Relaxed structures from a DFT study of O2 adsorbed on bare rutile SnO2(110)

They can include metastable forms and reference structures, such as a clean host or a free molecule. Learned potentials proposed many of the starting structures, and made any amorphous part.

A slab (O98Sn48, net moment 2 μB), relaxed in r2SCAN+rVV10 with the first 72 atoms held:
146
Lattice="11.7086 0 0 4.0184 10.9974 0 0 0 30" pbc="T T F"
O 7.163 0.916 5
O 9.784 2.749 5
O 12.405 4.582 5
O 3.318 6.415 5
O 5.939 8.248 5
O 8.56 10.081 5
Sn 5.852 0 6.164
Sn 8.473 1.833 6.164
Sn 11.095 3.666 6.164
Sn 13.716 5.498 6.164
Sn 4.628 7.331 6.164
Sn 7.25 9.164 6.164
O 9.682 0.104 6.285
O 4.644 1.728 6.286
O 12.303 1.937 6.285
O 7.265 3.561 6.286
O 3.216 3.77 6.285
O 9.886 5.394 6.286
O 5.837 5.603 6.285
O 12.507 7.226 6.286
O 8.458 7.436 6.285
O 3.42 9.059 6.286
O 11.079 9.269 6.285
O 6.041 10.892 6.286
Sn 11.706 0 6.57
Sn 2.619 1.833 6.57
Sn 5.24 3.666 6.57
Sn 7.861 5.498 6.57
Sn 10.482 7.331 6.57
Sn 13.104 9.164 6.57
O 7.163 0.916 7.616
O 9.784 2.749 7.616
O 12.405 4.582 7.616
O 3.318 6.415 7.616
O 5.939 8.248 7.616
O 8.56 10.08 7.616
O 11.706 0 8.556
O 2.619 1.833 8.556
O 5.24 3.666 8.556
O 7.861 5.499 8.556
O 10.482 7.332 8.556
O 13.103 9.165 8.556
Sn 7.163 0.916 9.634
Sn 9.784 2.749 9.634
Sn 12.405 4.582 9.634
Sn 3.317 6.415 9.634
Sn 5.939 8.248 9.634
Sn 8.56 10.081 9.634
O 9.226 0.756 9.745
O 5.099 1.077 9.744
O 11.848 2.589 9.745
O 7.72 2.91 9.744
O 2.76 4.421 9.745
O 10.341 4.743 9.744
O 5.381 6.254 9.745
O 12.962 6.576 9.744
O 8.002 8.087 9.745
O 3.875 8.409 9.744
O 10.623 9.92 9.745
O 6.496 10.242 9.744
Sn 1.308 0.916 9.898
Sn 3.929 2.749 9.898
Sn 6.551 4.582 9.898
Sn 9.172 6.415 9.898
Sn 11.793 8.248 9.898
Sn 14.414 10.081 9.898
O 11.706 0 11.166
O 2.619 1.833 11.166
O 5.24 3.666 11.166
O 7.861 5.498 11.166
O 10.482 7.331 11.166
O 13.104 9.164 11.166
O 7.167 0.919 11.719
O 9.784 2.749 11.723
O 12.401 4.58 11.719
O 3.317 6.416 11.717
O 5.938 8.249 11.718
O 8.559 10.081 11.717
Sn 5.853 0.001 12.981
Sn 8.476 1.835 12.996
Sn 11.091 3.664 12.996
Sn 13.714 5.498 12.981
Sn 4.628 7.332 12.985
Sn 7.249 9.165 12.986
O 9.643 0.16 13.144
O 4.683 1.672 13.139
O 12.264 1.992 13.144
O 7.303 3.506 13.144
O 3.176 3.827 13.138
O 9.924 5.339 13.144
O 5.796 5.66 13.139
O 12.546 7.171 13.139
O 8.418 7.493 13.139
O 3.459 9.003 13.14
O 11.039 9.325 13.138
O 6.08 10.836 13.14
Sn 11.707 -0.001 13.249
Sn 2.619 1.833 13.248
Sn 5.24 3.666 13.249
Sn 10.482 7.332 13.25
Sn 13.103 9.164 13.248
Sn 7.86 5.499 13.25
O 7.158 0.913 14.324
O 9.784 2.749 14.346
O 12.41 4.585 14.324
O 3.317 6.416 14.327
O 5.938 8.248 14.328
O 8.559 10.081 14.327
O 2.624 1.831 15.266
O 5.234 3.669 15.267
O 7.855 5.508 15.267
O 10.481 7.338 15.267
O 13.104 9.159 15.266
O 4.021 10.99 15.267
Sn 7.159 0.916 16.305
Sn 9.782 2.752 16.345
Sn 12.406 4.585 16.306
Sn 3.318 6.416 16.311
Sn 5.939 8.247 16.311
Sn 8.558 10.081 16.311
O 9.181 0.804 16.585
O 5.135 1.02 16.599
O 11.818 2.648 16.584
O 7.748 2.851 16.579
O 2.722 4.479 16.599
O 10.386 4.696 16.58
O 5.342 6.311 16.603
O 13.003 6.522 16.599
O 7.963 8.143 16.603
O 3.915 8.355 16.602
O 10.582 9.976 16.599
O 6.532 10.186 16.602
Sn 1.309 0.92 16.708
Sn 3.929 2.75 16.719
Sn 6.551 4.58 16.715
Sn 9.174 6.414 16.715
Sn 11.792 8.249 16.72
Sn 14.41 10.081 16.708
O 11.694 0.018 17.879
O 2.615 1.834 17.883
O 5.24 3.666 17.885
O 7.871 5.484 17.881
O 10.482 7.332 17.885
O 13.104 9.169 17.883
O 9.796 2.733 18.895
O 10.353 1.873 19.536

A slab (O98Sn48, net moment 2 μB), relaxed in r2SCAN+rVV10 with the first 72 atoms held:
146
Lattice="11.7086 0 0 4.0184 10.9974 0 0 0 30" pbc="T T F"
O 7.163 0.916 5
O 9.784 2.749 5
O 12.405 4.582 5
O 3.318 6.415 5
O 5.939 8.248 5
O 8.56 10.081 5
Sn 5.852 0 6.164
Sn 8.473 1.833 6.164
Sn 11.095 3.666 6.164
Sn 13.716 5.498 6.164
Sn 4.628 7.331 6.164
Sn 7.25 9.164 6.164
O 9.682 0.104 6.285
O 4.644 1.728 6.286
O 12.303 1.937 6.285
O 7.265 3.561 6.286
O 3.216 3.77 6.285
O 9.886 5.394 6.286
O 5.837 5.603 6.285
O 12.507 7.226 6.286
O 8.458 7.436 6.285
O 3.42 9.059 6.286
O 11.079 9.269 6.285
O 6.041 10.892 6.286
Sn 11.706 0 6.57
Sn 2.619 1.833 6.57
Sn 5.24 3.666 6.57
Sn 7.861 5.498 6.57
Sn 10.482 7.331 6.57
Sn 13.104 9.164 6.57
O 7.163 0.916 7.616
O 9.784 2.749 7.616
O 12.405 4.582 7.616
O 3.318 6.415 7.616
O 5.939 8.248 7.616
O 8.56 10.08 7.616
O 11.706 0 8.556
O 2.619 1.833 8.556
O 5.24 3.666 8.556
O 7.861 5.499 8.556
O 10.482 7.332 8.556
O 13.103 9.165 8.556
Sn 7.163 0.916 9.634
Sn 9.784 2.749 9.634
Sn 12.405 4.582 9.634
Sn 3.317 6.415 9.634
Sn 5.939 8.248 9.634
Sn 8.56 10.081 9.634
O 9.226 0.756 9.745
O 5.099 1.077 9.744
O 11.848 2.589 9.745
O 7.72 2.91 9.744
O 2.76 4.421 9.745
O 10.341 4.743 9.744
O 5.381 6.254 9.745
O 12.962 6.576 9.744
O 8.002 8.087 9.745
O 3.875 8.409 9.744
O 10.623 9.92 9.745
O 6.496 10.242 9.744
Sn 1.308 0.916 9.898
Sn 3.929 2.749 9.898
Sn 6.551 4.582 9.898
Sn 9.172 6.415 9.898
Sn 11.793 8.248 9.898
Sn 14.414 10.081 9.898
O 11.706 0 11.166
O 2.619 1.833 11.166
O 5.24 3.666 11.166
O 7.861 5.498 11.166
O 10.482 7.331 11.166
O 13.104 9.164 11.166
O 7.166 0.92 11.719
O 9.783 2.75 11.723
O 12.4 4.58 11.719
O 3.317 6.416 11.717
O 5.939 8.248 11.718
O 8.559 10.081 11.717
Sn 5.853 0 12.981
Sn 8.476 1.835 12.996
Sn 11.091 3.664 12.996
Sn 13.714 5.498 12.981
Sn 4.628 7.332 12.985
Sn 7.249 9.165 12.985
O 9.643 0.16 13.143
O 4.683 1.672 13.139
O 12.264 1.993 13.143
O 7.303 3.506 13.144
O 3.176 3.827 13.138
O 9.924 5.339 13.144
O 5.797 5.66 13.14
O 12.546 7.171 13.139
O 8.418 7.493 13.14
O 3.459 9.003 13.139
O 11.04 9.325 13.138
O 6.081 10.836 13.139
Sn 2.619 1.833 13.25
Sn 5.239 3.666 13.248
Sn 7.861 5.499 13.248
Sn 10.483 7.332 13.248
Sn 13.103 9.164 13.25
Sn 11.707 -0.001 13.25
O 7.158 0.914 14.324
O 9.784 2.749 14.345
O 12.409 4.585 14.324
O 3.317 6.415 14.327
O 5.939 8.248 14.328
O 8.56 10.081 14.327
O 2.624 1.83 15.267
O 5.234 3.669 15.266
O 7.855 5.507 15.267
O 10.482 7.338 15.266
O 13.104 9.159 15.267
O 4.022 10.989 15.267
Sn 7.16 0.914 16.305
Sn 9.785 2.747 16.344
Sn 12.408 4.583 16.305
Sn 3.319 6.416 16.311
Sn 5.938 8.249 16.311
Sn 8.559 10.08 16.311
O 9.181 0.803 16.581
O 5.137 1.02 16.598
O 11.818 2.648 16.581
O 7.75 2.851 16.584
O 2.724 4.479 16.599
O 10.386 4.695 16.583
O 5.344 6.311 16.602
O 13.003 6.521 16.598
O 7.962 8.141 16.602
O 3.914 8.353 16.602
O 10.582 9.974 16.599
O 6.535 10.186 16.602
Sn 1.308 0.919 16.715
Sn 3.929 2.749 16.719
Sn 6.549 4.579 16.708
Sn 9.175 6.415 16.708
Sn 11.793 8.248 16.719
Sn 14.412 10.082 16.715
O 11.696 0.014 17.881
O 2.619 1.832 17.885
O 5.244 3.665 17.883
O 7.873 5.482 17.878
O 10.482 7.328 17.883
O 13.104 9.164 17.885
O 9.775 2.764 18.898
O 9.181 3.601 19.537

A slab (O98Sn48, net moment 2 μB), relaxed in r2SCAN+rVV10 with the first 72 atoms held:
146
Lattice="11.7086 0 0 4.0184 10.9974 0 0 0 30" pbc="T T F"
O 7.163 0.916 5
O 9.784 2.749 5
O 12.405 4.582 5
O 3.318 6.415 5
O 5.939 8.248 5
O 8.56 10.081 5
Sn 5.852 0 6.164
Sn 8.473 1.833 6.164
Sn 11.095 3.666 6.164
Sn 13.716 5.498 6.164
Sn 4.628 7.331 6.164
Sn 7.25 9.164 6.164
O 9.682 0.104 6.285
O 4.644 1.728 6.286
O 12.303 1.937 6.285
O 7.265 3.561 6.286
O 3.216 3.77 6.285
O 9.886 5.394 6.286
O 5.837 5.603 6.285
O 12.507 7.226 6.286
O 8.458 7.436 6.285
O 3.42 9.059 6.286
O 11.079 9.269 6.285
O 6.041 10.892 6.286
Sn 11.706 0 6.57
Sn 2.619 1.833 6.57
Sn 5.24 3.666 6.57
Sn 7.861 5.498 6.57
Sn 10.482 7.331 6.57
Sn 13.104 9.164 6.57
O 7.163 0.916 7.616
O 9.784 2.749 7.616
O 12.405 4.582 7.616
O 3.318 6.415 7.616
O 5.939 8.248 7.616
O 8.56 10.08 7.616
O 11.706 0 8.556
O 2.619 1.833 8.556
O 5.24 3.666 8.556
O 7.861 5.499 8.556
O 10.482 7.332 8.556
O 13.103 9.165 8.556
Sn 7.163 0.916 9.634
Sn 9.784 2.749 9.634
Sn 12.405 4.582 9.634
Sn 3.317 6.415 9.634
Sn 5.939 8.248 9.634
Sn 8.56 10.081 9.634
O 9.226 0.756 9.745
O 5.099 1.077 9.744
O 11.848 2.589 9.745
O 7.72 2.91 9.744
O 2.76 4.421 9.745
O 10.341 4.743 9.744
O 5.381 6.254 9.745
O 12.962 6.576 9.744
O 8.002 8.087 9.745
O 3.875 8.409 9.744
O 10.623 9.92 9.745
O 6.496 10.242 9.744
Sn 1.308 0.916 9.898
Sn 3.929 2.749 9.898
Sn 6.551 4.582 9.898
Sn 9.172 6.415 9.898
Sn 11.793 8.248 9.898
Sn 14.414 10.081 9.898
O 11.706 0 11.166
O 2.619 1.833 11.166
O 5.24 3.666 11.166
O 7.861 5.498 11.166
O 10.482 7.331 11.166
O 13.104 9.164 11.166
O 7.158 0.914 11.719
O 9.784 2.749 11.717
O 12.405 4.582 11.718
O 3.317 6.415 11.717
O 5.942 8.252 11.719
O 8.559 10.082 11.723
Sn 8.472 1.832 12.981
Sn 11.094 3.666 12.986
Sn 13.715 5.499 12.986
Sn 4.629 7.332 12.981
Sn 7.252 9.167 12.996
Sn 9.867 10.995 12.996
O 9.642 0.161 13.138
O 4.682 1.673 13.144
O 12.263 1.994 13.14
O 7.304 3.505 13.139
O 3.176 3.827 13.14
O 9.925 5.337 13.139
O 5.797 5.66 13.139
O 12.547 7.17 13.139
O 8.419 7.492 13.143
O 3.459 9.004 13.139
O 11.04 9.324 13.143
O 6.079 10.838 13.144
Sn 11.705 0 13.248
Sn 2.618 1.834 13.248
Sn 5.24 3.666 13.248
Sn 7.861 5.498 13.25
Sn 13.104 9.165 13.25
Sn 10.482 7.331 13.25
O 7.167 0.92 14.324
O 9.784 2.749 14.327
O 12.405 4.582 14.328
O 3.318 6.415 14.327
O 5.934 8.245 14.324
O 8.56 10.081 14.345
O 11.7 0.003 15.266
O 2.613 1.842 15.267
O 5.239 3.672 15.266
O 7.862 5.493 15.268
O 10.488 7.323 15.267
O 13.109 9.162 15.268
Sn 7.165 0.918 16.305
Sn 9.785 2.75 16.311
Sn 12.404 4.584 16.311
Sn 3.316 6.414 16.311
Sn 5.936 8.246 16.305
Sn 8.561 10.079 16.345
O 9.19 0.813 16.599
O 5.144 1.029 16.583
O 11.81 2.645 16.603
O 7.76 2.855 16.599
O 2.719 4.476 16.603
O 10.38 4.688 16.603
O 5.34 6.309 16.599
O 13.001 6.52 16.603
O 7.956 8.135 16.581
O 3.912 8.352 16.599
O 10.595 9.98 16.58
O 6.525 10.183 16.582
Sn 1.306 0.913 16.707
Sn 3.933 2.75 16.707
Sn 6.551 4.582 16.719
Sn 9.169 6.417 16.715
Sn 11.792 8.251 16.715
Sn 14.414 10.081 16.72
O 0.002 -0.001 17.883
O 2.631 1.815 17.878
O 5.239 3.662 17.883
O 7.861 5.499 17.885
O 10.471 7.347 17.881
O 13.103 9.165 17.885
O 8.549 10.092 18.895
O 7.967 10.935 19.537

A slab (O98Sn48, net moment 2 μB), relaxed in r2SCAN+rVV10 with the first 72 atoms held:
146
Lattice="11.7086 0 0 4.0184 10.9974 0 0 0 30" pbc="T T F"
O 7.16 0.92 5
O 9.78 2.75 5
O 12.4 4.58 5
O 3.32 6.42 5
O 5.94 8.25 5
O 8.56 10.08 5
Sn 5.85 0 6.16
Sn 8.47 1.83 6.16
Sn 11.1 3.67 6.16
Sn 2.011 5.5 6.16
Sn 4.63 7.33 6.16
Sn 7.25 9.16 6.16
O 9.68 0.1 6.28
O 4.64 1.73 6.29
O 12.3 1.94 6.28
O 7.26 3.56 6.29
O 3.22 3.77 6.28
O 9.89 5.39 6.29
O 5.84 5.6 6.28
O 12.51 7.23 6.29
O 8.46 7.44 6.28
O 3.42 9.06 6.29
O 11.08 9.27 6.28
O 6.04 10.89 6.29
Sn 0.001 0 6.57
Sn 2.62 1.83 6.57
Sn 5.24 3.67 6.57
Sn 7.86 5.5 6.57
Sn 10.48 7.33 6.57
Sn 13.1 9.16 6.57
O 7.16 0.92 7.62
O 9.78 2.75 7.62
O 12.4 4.58 7.62
O 3.32 6.42 7.62
O 5.94 8.25 7.62
O 8.56 10.08 7.62
O 0.001 0 8.56
O 2.62 1.83 8.56
O 5.24 3.67 8.56
O 7.86 5.5 8.56
O 10.48 7.33 8.56
O 13.1 9.16 8.56
Sn 7.16 0.92 9.63
Sn 9.78 2.75 9.63
Sn 12.4 4.58 9.63
Sn 3.32 6.42 9.63
Sn 5.94 8.25 9.63
Sn 8.56 10.08 9.63
O 9.23 0.76 9.74
O 5.1 1.08 9.74
O 11.85 2.59 9.74
O 7.72 2.91 9.74
O 2.76 4.42 9.74
O 10.34 4.74 9.74
O 5.38 6.25 9.74
O 12.96 6.58 9.74
O 8 8.09 9.74
O 3.88 8.41 9.74
O 10.62 9.92 9.74
O 6.5 10.24 9.74
Sn 1.31 0.92 9.9
Sn 3.93 2.75 9.9
Sn 6.55 4.58 9.9
Sn 9.17 6.42 9.9
Sn 11.79 8.25 9.9
Sn 14.41 10.08 9.9
O 0.001 0 11.17
O 2.62 1.83 11.17
O 5.24 3.67 11.17
O 7.86 5.5 11.17
O 10.48 7.33 11.17
O 13.1 9.16 11.17
O 7.163 0.917 11.714
O 9.783 2.75 11.716
O 12.403 4.583 11.715
O 3.321 6.419 11.716
O 5.94 8.247 11.721
O 8.556 10.078 11.716
Sn 5.851 -0.001 12.98
Sn 8.473 1.833 12.984
Sn 11.094 3.666 12.984
Sn 13.716 5.499 12.978
Sn 4.631 7.334 12.994
Sn 7.246 9.163 12.994
O 9.641 0.16 13.138
O 4.683 1.672 13.139
O 12.264 1.995 13.141
O 7.304 3.504 13.141
O 3.176 3.827 13.139
O 9.925 5.337 13.142
O 5.798 5.659 13.147
O 12.546 7.17 13.141
O 8.419 7.491 13.146
O 3.458 9.004 13.144
O 11.039 9.325 13.139
O 6.08 10.837 13.147
Sn 11.706 0 13.252
Sn 2.619 1.833 13.252
Sn 5.239 3.666 13.251
Sn 7.861 5.498 13.251
Sn 10.482 7.331 13.252
Sn 13.103 9.164 13.253
O 7.163 0.916 14.326
O 9.784 2.749 14.327
O 12.405 4.582 14.326
O 3.313 6.412 14.322
O 5.939 8.248 14.344
O 8.565 10.084 14.323
O 11.7 0.009 15.269
O 2.618 1.839 15.27
O 5.24 3.66 15.268
O 7.867 5.49 15.269
O 10.487 7.329 15.269
O 13.098 9.168 15.27
Sn 7.163 0.917 16.309
Sn 9.784 2.748 16.31
Sn 12.403 4.582 16.309
Sn 3.315 6.414 16.304
Sn 5.937 8.251 16.343
Sn 8.562 10.083 16.305
O 9.188 0.812 16.603
O 5.14 1.023 16.599
O 11.808 2.644 16.602
O 7.76 2.856 16.601
O 2.719 4.477 16.598
O 10.378 4.687 16.602
O 5.336 6.303 16.584
O 12.998 6.519 16.599
O 7.972 8.146 16.584
O 3.903 8.35 16.579
O 10.586 9.977 16.599
O 6.542 10.194 16.58
Sn 1.311 0.915 16.716
Sn 3.929 2.75 16.721
Sn 6.547 4.582 16.709
Sn 9.173 6.419 16.71
Sn 11.793 8.249 16.722
Sn 14.415 10.078 16.717
O 2.618 1.833 17.887
O 5.24 3.67 17.885
O 7.849 5.516 17.881
O 10.478 7.332 17.886
O 13.104 9.165 17.887
O 4.027 10.982 17.883
O 5.951 8.236 18.895
O 6.519 7.38 19.533
